Relaxed point defects in Ba3SrTi4O12 (I4mm)

Each is one defect in a periodic cell, named by the atoms that it adds and removes. Nearby atoms may have rearranged, and its site needn't be the most stable one. Unless it was free, the lattice is the bulk crystal's, which may come from another functional.

N in place of one O atom (Ba12NO47Sr4Ti16, atomic moments summing to 0.7 μB), relaxed in r2SCAN:
80
Lattice="-7.9115 7.9115 0 7.9115 7.9115 0 0 7.9115 -8.1232" pbc="T T T"
Sr -3.982 11.874 -8.083
Sr 3.929 11.859 -8.083
O 0.021 9.881 -6.178
O -1.977 11.865 -6.196
O 2.018 11.866 -6.202
O -3.925 13.823 -6.199
O 3.99 13.825 -6.18
O 0.02 13.851 -6.175
O -5.927 15.822 -6.178
O -1.954 15.822 -6.179
O 1.989 15.822 -6.197
O 5.967 15.822 -6.176
O -3.925 17.821 -6.199
O 0.02 17.793 -6.174
O 3.99 17.819 -6.18
O -1.977 19.778 -6.195
O 2.018 19.778 -6.202
O 0.021 21.764 -6.179
Ti -2.013 9.89 -6.052
Ti 1.932 9.889 -6.054
Ti -5.98 13.844 -6.054
Ti -2.014 13.847 -6.056
Ti 1.929 13.845 -6.065
Ti 5.898 13.843 -6.052
Ti -2.014 17.798 -6.056
Ti 1.929 17.8 -6.065
O -1.932 9.86 -4.191
O 1.969 9.902 -4.21
O -5.943 13.831 -4.21
O -1.949 13.873 -4.196
O 1.96 13.875 -4.199
O 5.979 13.873 -4.191
O -1.949 17.772 -4.196
O 1.96 17.77 -4.199
Sr -0.036 7.911 -4.085
Ba -3.973 11.861 -4.09
Ba -0.007 11.871 -4.088
Ba 3.938 11.871 -4.09
Ba -3.977 15.822 -4.112
Ba 3.934 15.822 -4.089
Ba -0.008 19.774 -4.088
Sr -0.019 15.822 -4.037
O 0.051 5.981 -2.129
O -1.934 7.91 -2.147
N 1.976 7.911 -2.13
O 0.051 9.84 -2.129
O -3.923 9.886 -2.113
O 3.96 9.878 -2.112
O -5.907 11.822 -2.129
O -1.967 11.866 -2.124
O 2.005 11.911 -2.129
O 5.944 11.866 -2.124
O 3.989 13.847 -2.113
O -3.952 13.854 -2.111
O 0.01 13.874 -2.129
O -1.95 15.822 -2.143
O 1.974 15.823 -2.143
O 0.01 17.77 -2.129
Ti -2.029 5.936 -1.994
Ti 1.953 5.898 -1.976
Ti -5.972 9.887 -1.997
Ti -2.029 9.885 -1.994
Ti 1.953 9.922 -1.976
Ti 5.896 9.887 -1.991
Ti -2.016 13.846 -1.991
Ti 1.939 13.844 -1.997
O -1.984 5.913 -0.136
O 2.026 5.853 -0.102
O -5.899 9.909 -0.135
O -1.984 9.908 -0.136
O 5.912 9.909 -0.135
O 2.026 9.969 -0.102
O -1.999 13.824 -0.134
O 2.013 13.823 -0.134
Ba -0.018 3.947 -0.021
Ba -3.971 7.911 -0.026
Ba -0.012 7.911 -0.01
Ba 3.944 7.911 -0.002
Ba -0.018 11.874 -0.021
Ba -0.01 15.822 -0.026

N in place of one O atom (Ba12NO47Sr4Ti16, charge +2, atomic moments summing to 0.7 μB), loosely relaxed in r2SCAN:
80
Lattice="-7.9115 7.9115 0 7.9115 7.9115 0 0 7.9115 -8.1232" pbc="T T T"
Sr -3.947 11.906 -8.055
Ba 3.972 15.819 -8.12
Ti 1.926 10.086 -6.426
O 0.022 10.009 -6.285
O -1.916 7.937 -6.162
O -3.924 9.916 -6.154
O -2.003 11.908 -6.198
O -3.947 13.869 -6.167
O 0.028 13.876 -6.173
O 3.989 13.853 -6.186
O 1.995 15.845 -6.165
O -1.958 15.852 -6.166
O -3.95 17.872 -6.199
O -1.966 19.802 -6.193
O 2.03 19.767 -6.154
O 2.031 11.914 -6.125
Ti -2.011 13.844 -6.053
Ti 5.89 13.847 -6.06
O -7.863 13.884 -6.14
O 0.047 17.802 -6.138
N 1.965 8.043 -6.042
Ti -2 9.887 -6.045
Ti -5.971 13.752 -5.998
Ti 1.922 13.92 -6.031
Ti -2.036 17.801 -6.049
Ti 1.929 17.787 -6.023
O 1.846 8.799 -4.919
O -1.907 9.873 -4.189
O -5.933 13.866 -4.162
O -1.905 13.862 -4.179
O 1.959 13.892 -4.182
O 5.94 13.868 -4.176
O -1.955 17.79 -4.188
Ba -3.931 11.875 -4.07
Ba -0.019 11.88 -4.078
Ba 3.968 11.905 -4.086
Ba 7.864 11.883 -4.076
Ba 3.948 15.833 -4.077
O 1.966 17.776 -4.131
Ba -3.844 15.76 -4.012
Sr -0.045 15.821 -4.031
Sr -0.19 7.809 -3.93
O 0.095 9.834 -2.184
O 3.932 9.883 -2.169
O 2.005 11.806 -2.157
O 0.02 5.969 -2.114
O -1.964 7.906 -2.113
O 2.012 7.918 -2.09
O -3.912 9.912 -2.112
Ti -5.99 9.953 -2.123
O -5.911 11.855 -2.133
O -1.934 11.865 -2.098
O 5.924 11.868 -2.111
O -3.904 13.815 -2.078
O 3.963 13.829 -2.093
O 0.035 13.855 -2.106
O -1.913 15.825 -2.114
O 1.977 15.814 -2.109
O 0.027 17.792 -2.125
Ti -2.061 5.938 -1.978
Ti 1.942 5.986 -1.982
Ti -2.025 9.916 -1.985
Ti 5.871 9.919 -1.992
Ti -1.991 13.844 -1.974
Ti 1.941 13.89 -1.971
Ti 1.966 9.909 -1.817
O 5.873 9.933 -0.151
O -5.884 9.977 -0.158
Ba -0.062 4.029 -0.081
O -2.018 5.928 -0.113
O 2.019 5.9 -0.122
O -1.96 9.919 -0.132
O -1.973 13.833 -0.105
O 2.016 13.841 -0.098
Ba -0.032 15.838 -0.051
Sr 3.991 4.037 -0.048
Ba -3.954 7.935 -0.043
Ba -0.039 7.91 -0.003
O 2.025 9.942 -0.028
Ba -0.022 11.894 0.001

Zn in place of one Ti atom (Ba12O48Sr4Ti15Zn, charge -2), loosely relaxed in r2SCAN:
80
Lattice="-7.9115 7.9115 0 7.9115 7.9115 0 0 7.9115 -8.1232" pbc="T T T"
Sr 3.909 11.843 -8.05
Sr 3.906 19.749 -8.084
O -0.09 9.872 -6.154
O -1.997 11.88 -6.195
O 2.013 11.968 -6.19
O -3.929 13.819 -6.186
O 3.988 13.841 -6.184
O 0.007 13.869 -6.171
O -5.946 15.731 -6.157
O -1.951 15.817 -6.181
O 1.98 15.831 -6.185
O 5.941 15.812 -6.178
O -3.858 17.831 -6.19
O 0.011 17.79 -6.184
O 3.952 17.82 -6.196
O -1.972 19.791 -6.192
O 2.007 19.77 -6.196
O 0.004 21.753 -6.17
Zn 1.984 9.888 -6.092
Ti -2.007 13.844 -6.051
Ti 1.94 13.827 -6.058
Ti -5.974 13.881 -6.052
Ti -2.003 17.796 -6.052
Ti 1.97 17.798 -6.105
Ti -1.948 9.88 -6.048
Ti 5.907 13.846 -6.049
O -1.95 9.858 -4.171
O -5.951 13.858 -4.168
O -1.938 13.878 -4.191
O 1.957 13.877 -4.174
O 5.97 13.874 -4.187
O -1.934 17.766 -4.175
O 1.955 17.775 -4.196
Sr 0.014 7.945 -4.059
Ba 3.923 7.934 -4.105
Ba 0.005 11.849 -4.105
Ba 3.928 11.841 -4.108
Ba -3.964 11.859 -4.104
Sr -0.006 15.83 -4.053
Ba 3.937 15.832 -4.095
Ba -0.007 19.77 -4.099
O 1.938 9.856 -3.986
O 0.024 5.945 -2.125
O -1.939 7.906 -2.137
O 1.978 7.889 -2.099
O -3.928 9.896 -2.127
O 0.001 9.872 -2.096
Ti 1.939 9.883 -2.081
O 3.991 9.901 -2.088
O -5.908 11.872 -2.133
O -1.961 11.871 -2.131
O 2.006 11.883 -2.093
O 5.948 11.868 -2.127
O -3.926 13.838 -2.121
O 3.983 13.837 -2.117
O 0.026 13.866 -2.13
O -1.935 15.821 -2.14
O 1.977 15.818 -2.136
O 0.016 17.78 -2.131
Ti -2.026 5.927 -1.991
Ti 1.936 5.927 -2.005
Ti -5.964 9.892 -2.03
Ti -2.017 9.897 -2
Ti 5.894 9.895 -2
Ti -2.026 13.84 -1.994
Ti 1.936 13.839 -2.001
O -5.894 9.932 -0.2
O -1.995 5.909 -0.132
O 2.019 5.897 -0.137
O -2.002 9.916 -0.138
O 2.007 9.918 -0.101
O 5.92 9.913 -0.135
O -1.99 13.825 -0.135
O 2.014 13.819 -0.133
Ba 0.002 3.944 -0.002
Ba -7.901 7.924 -0.01
Ba -3.989 7.929 0.001
Ba 0 7.918 -0.029
Ba 3.934 7.919 -0.026
Ba -0.002 11.858 -0.022

Zn in place of one Ti atom (Ba12O48Sr4Ti15Zn), loosely relaxed in r2SCAN:
80
Lattice="-7.9115 7.9115 0 7.9115 7.9115 0 0 7.9115 -8.1232" pbc="T T T"
Ba 0.031 11.871 -8.117
Sr 3.973 11.912 -8.114
Ba -7.886 15.829 -8.113
Ba -0.017 19.802 -8.119
Sr -3.947 11.899 -8.044
Zn 2.208 9.909 -6.372
O -5.831 15.675 -6.288
O -1.975 11.854 -6.18
O 2.088 11.997 -6.243
O -3.898 13.78 -6.189
O 0.023 13.861 -6.156
O 4.014 13.867 -6.189
O -1.929 15.81 -6.171
O 5.976 15.826 -6.151
O 2.001 15.857 -6.167
O 0.036 17.789 -6.168
O 3.977 17.813 -6.155
O 2.03 19.735 -6.174
O -1.952 19.786 -6.184
O 0.02 21.759 -6.155
O 0.009 9.904 -6.081
Ti 1.956 13.832 -6.05
Ti -5.96 13.881 -6.05
Ti 5.915 13.861 -6.053
O -3.804 17.817 -6.122
Ti -2.068 9.895 -6.004
Ti -1.999 13.863 -6.048
Ti -1.962 17.808 -6.025
Ti 1.936 17.799 -6.007
O 0.936 9.73 -4.903
O -1.942 9.866 -4.167
O 5.955 13.843 -4.171
O -5.935 13.875 -4.163
O -1.959 13.903 -4.171
O 1.977 13.881 -4.167
O -1.894 17.767 -4.152
Ba -3.966 11.893 -4.073
Ba -0.042 11.936 -4.072
Ba 3.955 11.879 -4.114
Ba -3.977 15.83 -4.117
Ba 3.947 15.807 -4.07
O 1.963 17.772 -4.139
Ba 0.004 19.786 -4.082
Sr -0.116 7.776 -3.958
Sr -0.014 15.818 -4.035
O 1.962 7.989 -2.218
O 3.954 9.892 -2.153
O 1.999 11.801 -2.212
O 0.026 5.944 -2.112
O -1.938 7.893 -2.118
O -3.914 9.896 -2.132
O 0.038 9.886 -2.082
O -5.894 11.896 -2.115
O -1.976 11.884 -2.099
O 5.951 11.852 -2.105
O 3.986 13.809 -2.101
O -3.928 13.869 -2.099
O 0.028 13.874 -2.111
O -1.932 15.831 -2.122
O 1.987 15.802 -2.114
O 0.032 17.782 -2.11
Ti -2.025 5.905 -1.973
Ti 1.954 5.93 -2.015
Ti -5.947 9.894 -2.039
Ti -2.004 9.906 -1.98
Ti 5.917 9.896 -1.989
Ti 1.95 13.844 -2.011
Ti -2.015 13.867 -1.983
Ti 1.942 9.905 -1.839
O 2.019 5.977 -0.16
O -5.854 9.935 -0.211
O 2.036 13.732 -0.165
O -1.982 5.89 -0.113
O -1.987 9.916 -0.13
O 2.042 9.93 -0.059
O 5.952 9.911 -0.102
O -1.982 13.837 -0.116
Ba -3.932 7.894 -0.038
Ba -0.017 7.894 0
Ba 3.972 7.907 -0.005

Zn in place of one Ti atom (Ba12O48Sr4Ti15Zn, charge +2), loosely relaxed in r2SCAN:
80
Lattice="-7.9115 7.9115 0 7.9115 7.9115 0 0 7.9115 -8.1232" pbc="T T T"
Ba -3.976 15.867 -8.115
O 2.113 10.41 -7.873
O 2.143 11.451 -6.84
Ti 1.987 17.89 -6.271
O -2.025 11.856 -6.191
O 3.939 13.748 -6.236
O -3.932 13.812 -6.173
O 0.043 13.767 -6.208
O -5.914 15.706 -6.173
O -1.904 15.784 -6.159
O 5.889 15.789 -6.17
O 3.904 17.801 -6.159
O -1.967 19.767 -6.183
O 1.996 19.772 -6.175
O -0.107 9.835 -6.104
Ti -2.005 13.845 -6.056
Ti 5.899 13.859 -6.057
Ti 1.952 14.02 -6.133
O 1.965 15.813 -6.143
O -3.822 17.734 -6.072
O 0.046 17.769 -6.148
O -0.002 21.752 -6.146
Ti -1.949 9.881 -6.028
Ti -5.988 13.867 -6.02
Ti -1.99 17.805 -6.021
Zn 1.944 9.686 -5.891
O 1.979 13.768 -4.287
O -1.924 13.869 -4.19
O 5.935 13.873 -4.195
O -1.994 9.854 -4.148
Ba 3.945 11.846 -4.117
Ba -3.94 11.875 -4.103
Ba -0.014 11.857 -4.101
Ba 7.868 11.878 -4.108
O -5.951 13.854 -4.145
Ba -3.954 15.816 -4.073
Sr -0.053 15.826 -4.077
Ba 3.942 15.824 -4.099
O -1.888 17.758 -4.131
O 1.936 17.78 -4.105
Sr -0.068 7.908 -4.026
O 1.932 9.872 -3.967
Ti -5.965 9.903 -2.306
O 0.048 13.886 -2.155
O 0.007 5.96 -2.129
O -1.966 7.912 -2.144
O 1.972 7.894 -2.07
O -3.982 9.923 -2.052
O -0.004 9.864 -2.081
Ti 1.943 9.886 -2.109
O 3.969 9.893 -2.079
O -5.924 11.874 -2.096
O -1.952 11.87 -2.123
O 2.003 11.872 -2.058
O 5.909 11.878 -2.125
O -3.913 13.83 -2.097
O 3.95 13.85 -2.126
O -1.925 15.826 -2.139
Ti -2.052 5.948 -2.001
Ti 1.93 5.929 -2.003
O -5.928 7.969 -2.038
O -7.862 9.887 -2.045
Ti -2.011 9.901 -1.995
Ti 5.889 9.9 -2
Ti 1.955 13.82 -1.952
Ti -1.987 13.873 -2.013
Ba -0.11 3.974 -0.071
O -2.038 5.93 -0.14
O 2 5.91 -0.111
Ba 3.972 7.925 -0.053
O -2.003 9.913 -0.131
O 5.891 9.91 -0.131
Sr -3.8 11.934 -0.11
O -1.951 13.842 -0.143
O 2.008 13.809 -0.119
Ba -0.008 0.029 -0.001
Sr -3.955 3.966 -0.012
Ba -0.042 7.929 -0.05
O 1.999 9.913 -0.035
Ba -0.022 11.872 -0.036

Zn in place of one Ti atom (Ba12O48Sr4Ti15Zn, charge +1, atomic moments summing to 0.9 μB), loosely relaxed in r2SCAN:
80
Lattice="-7.9115 7.9115 0 7.9115 7.9115 0 0 7.9115 -8.1232" pbc="T T T"
Sr -3.956 11.876 -8.119
Ba -3.968 15.857 -8.119
O 2.116 10.434 -7.876
O 2.125 11.438 -6.873
Ti 1.981 17.897 -6.267
O -2.027 11.853 -6.187
O 0.06 13.748 -6.205
O 3.929 13.741 -6.23
O -3.93 13.821 -6.17
O -5.943 15.702 -6.191
O -1.889 15.776 -6.157
O 5.89 15.783 -6.173
O 0.049 17.784 -6.151
O 3.909 17.795 -6.155
O -1.977 19.769 -6.184
O 2.006 19.776 -6.176
O -0.102 9.843 -6.115
Ti -2.02 13.856 -6.06
Ti 5.906 13.855 -6.058
Ti 1.95 14.032 -6.121
O 1.954 15.82 -6.139
O -3.835 17.728 -6.074
O -0.003 21.742 -6.15
Ti -1.946 9.892 -6.035
Ti -5.985 13.863 -6.026
Ti -2.002 17.806 -6.03
Zn 1.948 9.662 -5.88
O 1.983 13.776 -4.265
O -1.924 13.868 -4.184
O 5.938 13.87 -4.19
O -1.993 9.858 -4.147
Ba -3.938 11.884 -4.112
Ba -0.018 11.864 -4.091
Ba 3.951 11.854 -4.103
Ba 7.872 11.883 -4.111
O -5.95 13.849 -4.147
Ba -3.954 15.811 -4.07
Sr -0.066 15.829 -4.081
Ba 3.953 15.822 -4.104
O -1.894 17.763 -4.132
O 1.938 17.781 -4.112
Sr -0.066 7.904 -4.018
O 1.936 9.889 -3.971
Ti -5.968 9.891 -2.315
O 0.013 5.956 -2.123
O -1.963 7.909 -2.14
O 1.978 7.896 -2.066
O -3.973 9.923 -2.056
O -0.001 9.862 -2.077
Ti 1.938 9.882 -2.1
O 3.97 9.892 -2.078
O -5.913 11.867 -2.082
O -1.95 11.869 -2.122
O 2.005 11.876 -2.053
O 5.904 11.876 -2.135
O -3.91 13.828 -2.094
O 0.048 13.887 -2.149
O 3.956 13.853 -2.126
O -1.929 15.827 -2.143
Ti 1.928 5.922 -1.999
Ti -2.057 5.951 -2.007
O -5.919 7.973 -2.029
O -7.861 9.892 -2.05
Ti -2.016 9.901 -1.997
Ti 5.883 9.904 -2.003
Ti 1.951 13.816 -1.96
Ti -1.99 13.875 -2.023
Ba -0.135 3.979 -0.085
O -2.039 5.932 -0.137
O 2.001 5.902 -0.102
O -2.004 9.909 -0.126
O 5.887 9.904 -0.128
Sr -3.767 11.951 -0.118
O -1.95 13.842 -0.143
O 2.012 13.806 -0.118
Ba -0.041 7.928 -0.045
Ba 3.97 7.925 -0.049
Ba 7.895 7.932 -0.012
O 1.999 9.914 -0.036
Ba -0.018 11.868 -0.034

Cs in place of one Ba atom (Ba11CsO48Sr4Ti16, charge +1), loosely relaxed in r2SCAN:
80
Lattice="-7.9115 7.9115 0 7.9115 7.9115 0 0 7.9115 -8.1232" pbc="T T T"
Ba -0.004 11.86 -8.114
Sr 3.937 11.866 -8.055
Ba -3.983 15.806 -8.099
Ba 0.004 15.811 -8.12
Ba 3.949 15.803 -8.118
Cs 7.904 15.822 -8.12
Ba 0.007 19.792 -8.103
Sr -4.028 11.922 -7.974
O -1.995 19.802 -6.254
O 2.012 11.867 -6.209
O -3.924 13.821 -6.153
O 0.023 13.847 -6.195
O 3.972 13.821 -6.198
O -1.956 15.823 -6.157
O 1.995 15.819 -6.206
O -3.96 17.831 -6.248
O 0.021 17.788 -6.154
O 2.016 19.767 -6.167
O 0.013 9.924 -6.11
O -1.986 11.888 -6.143
O -7.884 13.811 -6.082
Ti 1.957 13.83 -6.082
O -5.885 15.808 -6.092
O 5.905 15.835 -6.119
Ti -2.041 17.823 -6.058
O 3.964 17.83 -6.147
Ti -2.016 9.878 -6.019
Ti 1.925 9.872 -6.043
Ti -5.99 13.872 -6.014
Ti -2.004 13.85 -6.03
Ti 5.912 13.853 -6.046
Ti 1.936 17.8 -6.031
O 5.831 9.996 -4.262
O -1.958 9.869 -4.157
O 1.969 9.875 -4.189
O -5.938 13.853 -4.153
O 1.957 13.868 -4.222
O 5.956 13.865 -4.191
Sr 0.083 15.74 -4.227
O 1.931 17.751 -4.158
Sr -0.007 7.897 -4.077
Ba -3.985 11.874 -4.095
Ba 0.017 11.861 -4.114
Ba 3.9 11.909 -4.13
O -1.912 13.908 -4.145
Ba -3.954 15.835 -4.105
Ba 3.942 15.797 -4.116
Ba -0.029 19.759 -4.108
O -1.428 16.265 -2.334
O -0.372 17.363 -2.317
O 0.025 13.79 -2.151
O -3.868 13.924 -2.15
O 2.021 15.806 -2.161
O 0.026 5.964 -2.125
O -1.949 7.916 -2.139
O 1.949 7.906 -2.13
O 3.912 9.843 -2.136
O -3.942 9.896 -2.115
O -0.009 9.87 -2.134
O -6.011 11.798 -2.149
O -1.997 11.839 -2.121
O 2.005 11.842 -2.122
O 5.978 11.921 -2.138
O 3.992 13.828 -2.115
Ti -2.044 5.965 -1.975
Ti 1.917 5.951 -2.023
Ti -1.923 9.819 -1.994
Ti -5.758 9.852 -1.998
Ti 1.939 9.911 -1.98
Ti -1.976 13.641 -2.007
Ti 1.928 13.853 -1.965
Ti 5.706 10.117 -1.923
O 2.036 5.877 -0.157
O -1.984 9.896 -0.163
O -5.881 9.95 -0.167
O -2.031 13.797 -0.172
O -2 5.917 -0.125
O 2.007 9.92 -0.131
O 5.785 10.04 -0.112
O 2.067 13.76 -0.121

Cs in place of one Ba atom (Ba23CsO96Sr8Ti32, charge -1), relaxed in r2SCAN:
160
Lattice="7.9115 7.9115 -8.1232 7.9115 7.9115 8.1232 7.9115 -7.9115 -8.1232" pbc="T T T"
Ti 13.81 -1.958 -14.145
Ti 13.811 1.975 -14.145
Ti 17.749 1.972 -14.143
O 13.862 1.969 -12.289
Sr 15.795 0.005 -12.145
O 15.844 1.957 -10.258
O 11.885 -1.983 -10.234
O 13.877 0.003 -10.249
O 11.885 1.987 -10.233
O 13.848 3.961 -10.224
O 17.82 3.96 -10.224
Ti 9.847 -5.931 -10.098
Ti 9.854 -1.987 -10.106
Ti 13.8 -1.984 -10.108
Ti 9.853 1.998 -10.105
Ti 13.8 1.993 -10.107
Ti 17.773 1.989 -10.112
Ti 9.847 5.945 -10.099
Ti 13.797 5.936 -10.105
Ti 17.778 5.936 -10.111
Ti 21.714 5.941 -10.096
O 9.974 -5.846 -8.253
O 13.827 2.005 -8.251
O 9.975 5.855 -8.253
O 21.671 5.855 -8.253
O 9.921 -2.014 -8.247
O 9.92 2.017 -8.246
O 13.82 5.916 -8.246
O 17.847 5.91 -8.249
Sr 11.837 -3.958 -8.08
Ba 11.849 0.002 -8.142
Ba 15.814 0.004 -8.148
Sr 11.837 3.966 -8.08
Ba 15.814 3.961 -8.145
Sr 19.76 3.966 -8.08
O 9.926 -3.949 -6.169
O 7.931 -1.973 -6.182
O 11.887 -1.996 -6.197
O 9.887 0 -6.177
O 13.866 0.002 -6.175
O 7.931 1.974 -6.183
O 11.888 1.998 -6.197
O 15.843 1.973 -6.186
O 9.927 3.949 -6.169
O 13.84 3.959 -6.185
O 17.831 3.959 -6.187
O 11.898 5.91 -6.179
O 15.846 5.945 -6.188
O 19.793 5.909 -6.175
O 13.866 7.914 -6.17
O 17.807 7.914 -6.172
O 7.933 -5.891 -6.096
Ti 13.816 -1.969 -6.054
Ti 13.817 1.977 -6.054
Ti 17.76 1.974 -6.05
O 7.932 5.898 -6.095
Ti 13.811 5.944 -6.05
O 9.935 7.913 -6.089
O 21.726 7.913 -6.084
Ti 13.811 9.887 -6.05
Ti 5.905 -1.972 -6.05
Ti 9.848 -1.97 -6.048
Ti 5.905 1.984 -6.05
Ti 9.848 1.983 -6.048
Ti 17.761 5.945 -6.046
Ti 9.838 5.956 -6.02
Ti 17.76 9.886 -6.046
O 5.975 -1.94 -4.188
O 9.863 -1.945 -4.188
O 5.975 1.944 -4.187
O 9.863 1.95 -4.187
O 13.878 1.954 -4.204
O 5.95 5.948 -4.165
O 9.889 5.945 -4.162
O 13.888 5.972 -4.189
O 17.775 5.967 -4.187
O 9.888 9.883 -4.163
O 13.888 9.856 -4.189
O 17.774 9.862 -4.187
Ba 7.898 -3.941 -4.068
Ba 11.861 -3.949 -4.084
Ba 11.851 0.003 -4.089
Ba 7.898 3.95 -4.069
Ba 11.861 3.957 -4.085
Ba 15.81 3.963 -4.084
Ba 19.764 3.955 -4.082
Ba 11.869 7.915 -4.068
Ba 19.753 7.915 -4.066
Sr 7.889 0.004 -4.023
Sr 15.795 0.005 -3.995
Sr 15.798 7.915 -4.015
O 13.827 0.002 -2.159
O 15.845 2.003 -2.167
O 3.985 -1.985 -2.129
O 11.878 -1.987 -2.137
O 7.936 -1.95 -2.123
O 5.965 0.003 -2.118
O 9.886 0.002 -2.114
O 3.985 1.99 -2.131
O 7.936 1.954 -2.123
O 11.879 1.992 -2.138
O 5.936 3.957 -2.101
O 9.909 3.957 -2.101
O 13.845 3.966 -2.123
O 17.823 3.967 -2.121
O 11.89 5.928 -2.112
O 7.934 5.96 -2.134
O 15.842 5.954 -2.126
O 9.879 7.914 -2.122
O 13.882 7.913 -2.113
O 17.786 7.913 -2.111
O 11.888 9.898 -2.111
O 15.842 9.872 -2.124
O 13.844 11.861 -2.123
O 17.822 11.859 -2.12
Ti 5.886 1.984 -1.982
Ti 9.866 1.983 -1.987
Ti 13.802 1.984 -1.972
Ti 9.862 5.931 -1.99
Ti 13.808 5.924 -1.982
Ti 13.806 9.91 -1.981
O 5.908 2.003 -0.123
O 9.936 2.008 -0.126
O 13.761 2.066 -0.129
O 5.915 5.912 -0.128
O 9.926 5.906 -0.13
O 13.827 5.902 -0.122
O 9.925 9.921 -0.13
O 13.827 9.925 -0.121
Ba 3.922 0.005 -0.009
Ba 7.901 0.004 -0.024
Ba 11.87 0.005 -0.009
Cs 15.809 0.007 -0.014
Ba 15.81 3.941 -0.011
Ba 7.902 3.954 -0.021
Sr 11.848 3.954 0.043
Ba 11.858 7.914 -0.02
Ba 15.813 7.912 -0.023
Ba 15.81 11.896 -0.009
O 3.985 2.005 1.946
O 7.935 1.97 1.935
O 11.883 2.006 1.949
O 5.928 3.957 1.938
O 9.92 3.957 1.936
O 7.931 5.943 1.937
O 11.889 5.916 1.928
O 9.891 7.914 1.947
O 13.869 7.912 1.949
O 11.889 9.91 1.928
O 13.833 3.962 1.959
O 13.831 11.862 1.96
Ti 9.848 5.946 2.073
O 5.966 5.962 3.919
O 9.873 5.959 3.923
O 9.872 9.869 3.923
Ba 7.898 3.955 4.038
Ba 11.853 3.963 4.043
Ba 11.862 7.915 4.035
O 7.932 5.915 5.957
O 9.919 7.914 5.968
